Relaxed structures from a DFT study of these cases:
- the reaction Hf(Me2amd)2* + F* + H(Me2amd)(g) → Hf(Me2amd)3* + HF(g) (Me2amd = N,N'-dimethylacetamidinate) at a top Hf atom (originally bonded to 5 F and 1 O) on amorphous HfO2 with 6.7 F per nm²
- the reaction Hf(Me2amd)3* + F* → Hf vacancy + HfF(Me2amd)3(g) (Me2amd = N,N'-dimethylacetamidinate) at a top Hf atom (originally bonded to 5 F and 1 O) on amorphous HfO2 with 6.7 F per nm²
- the reaction Hf* + 4 F* → Hf vacancy + HfF4(g) at a top Hf atom (originally bonded to 5 F and 1 O) on amorphous HfO2 with 6.7 F per nm²
- the reaction Hf* + 4 F* + 3 H(Me2amd)(g) → Hf vacancy + HfF(Me2amd)3(g) + 3 HF(g) (Me2amd = N,N'-dimethylacetamidinate) at a top Hf atom (originally bonded to 5 F and 1 O) on amorphous HfO2 with 6.7 F per nm²
- a top Hf atom (originally bonded to 5 F and 1 O) carrying 2 Me2amd (the surface has 2 F fewer; Me2amd = N,N'-dimethylacetamidinate) on amorphous HfO2 with 6.7 F per nm²
- a top Hf atom (originally bonded to 5 F and 1 O) carrying 3 Me2amd (the surface has 3 F fewer; Me2amd = N,N'-dimethylacetamidinate) on amorphous HfO2 with 6.7 F per nm²

They can include metastable forms and reference structures, such as a clean host or a free molecule. Learned potentials proposed many of the starting structures, and made any amorphous part.

A slab (C12F5H33Hf28N6O55), relaxed in r2SCAN+rVV10 with the first 49 atoms held:
139
Lattice="11.0452 0 0 -0.3012 10.8186 0 0 0 32.5" pbc="T T F"
H 3.936 6.808 6
O 4.147 7.473 6.655
H 0.503 1.544 7.021
H 2.618 3.776 7.005
O 1.034 0.885 7.479
O 1.971 3.436 7.627
H 6.892 8.544 7.691
O 1.544 9.102 7.869
O 9.528 8.735 8.066
Hf 3.057 7.979 8.209
H 4.377 10.627 8.22
O 2.018 6.307 8.3
O 4.565 9.685 8.312
O 6.901 8.257 8.61
Hf -0.088 9.996 8.559
O 10.165 4.413 8.75
Hf 2.333 1.742 8.914
O 4.261 1.958 8.916
Hf 1.026 4.792 8.981
H 6.879 6.044 8.958
O 9.872 0.572 9.287
O 6.962 5.309 9.578
O 7.571 2.533 9.751
Hf 8.725 8.243 9.782
O 1.72 0.124 9.932
Hf 5.617 9.168 10.042
O 1.548 3.061 10.13
Hf 8.717 4.309 10.109
O 3.958 7.954 10.117
Hf 5.618 2.347 10.356
O 9.403 6.454 10.389
O 10.53 9.066 10.431
O 5.564 0.263 10.567
Hf 8.797 1.012 10.78
O 7.66 9.826 10.836
O 0.983 5.385 10.872
O 5.046 4.194 10.951
O 6.887 7.56 10.973
O 9.74 2.813 11.216
Hf 6.206 5.764 11.69
O 1.466 8.172 11.661
Hf 0.733 10.249 11.7
Hf -0.152 6.857 11.828
Hf 0.517 3.438 11.92
O 7.726 4.499 11.956
O 4.279 2.079 12.061
O 6.846 1.814 12.203
Hf 3.387 7.977 12.179
O 5.192 9.052 12.168
O 9.947 0.163 12.242
O 0.986 1.467 12.324
O 4.177 6.112 12.335
O 10.276 5.035 12.554
O 2.81 10.135 12.559
Hf 5.2 0.307 12.681
Hf 4.041 4.011 12.677
O 9.403 8.082 12.812
Hf 7.347 8.702 12.799
O 2.129 3.827 13.193
O 6.73 6.859 13.476
O 6.642 10.424 13.612
Hf 7.374 3.098 13.668
O 5.644 4.137 13.719
O 0.436 9.901 13.691
O 0.469 6.764 13.909
Hf 10.723 1.048 13.957
O 10.939 3.129 14.092
O 8.802 1.729 14.315
O 2.996 8.094 14.282
O 4.249 0.437 14.489
Hf 10.244 5.098 14.535
Hf 10.169 8.6 14.736
Hf 2.228 10.064 14.692
O 8.268 4.727 14.778
O 7.917 8.669 14.93
O 1.486 1.232 15.072
O 6.459 1.87 15.13
Hf 1.807 3.288 15.089
O 3.135 5.101 15.238
O 9.619 10.478 15.306
Hf 7.921 0.185 15.361
Hf 7.564 6.653 15.384
Hf 1.868 6.791 15.498
O 9.576 6.786 15.561
O 0.7 4.815 15.848
O 0.935 8.65 15.798
O 3.575 2.818 16.088
F 5.876 5.572 16.057
Hf 4.878 1.259 16.222
H 4.989 8.032 16.158
F 5.841 10.404 16.401
H 7.516 3.784 16.598
F 3.013 10.53 16.609
Hf 4.262 4.639 16.859
N 3.495 6.967 17.145
F 8.22 0.802 17.212
C 4.61 7.914 17.176
F 7.509 7.034 17.309
H 4.281 8.903 17.485
N 5.872 3.022 17.63
C 7.227 3.593 17.625
N 1.364 6.702 17.685
H 5.432 7.586 17.809
H 7.957 2.894 18.027
H 10.443 6.152 18.032
C 2.515 7.142 18.085
H 1.907 2.402 18.154
H 7.268 4.54 18.169
N 4.641 1.317 18.422
H 0.908 3.849 18.398
N 2.977 4.156 18.523
C 0.165 6.783 18.478
H 10.819 7.808 18.499
C 5.62 2.166 18.647
C 1.813 3.33 18.732
N 4.798 5.285 19.049
H 3.059 10.634 18.993
H 6.55 6.361 19.297
C 4.192 0.374 19.416
C 2.728 7.795 19.412
C 3.751 4.637 19.507
H 0.335 6.459 19.511
H 2.06 8.653 19.514
H 3.756 8.115 19.551
H 7.296 1.422 19.698
H 4.675 10.48 19.7
H 1.676 3.044 19.777
C 6.467 2.114 19.879
C 5.774 5.906 19.912
H 6.889 3.088 20.119
H 2.463 7.09 20.204
H 3.841 0.874 20.326
H 5.337 6.701 20.532
H 6.259 5.194 20.593
H 5.894 1.741 20.726
C 3.449 4.419 20.961
H 3.608 3.37 21.225
H 2.405 4.649 21.181
H 4.088 5.031 21.592
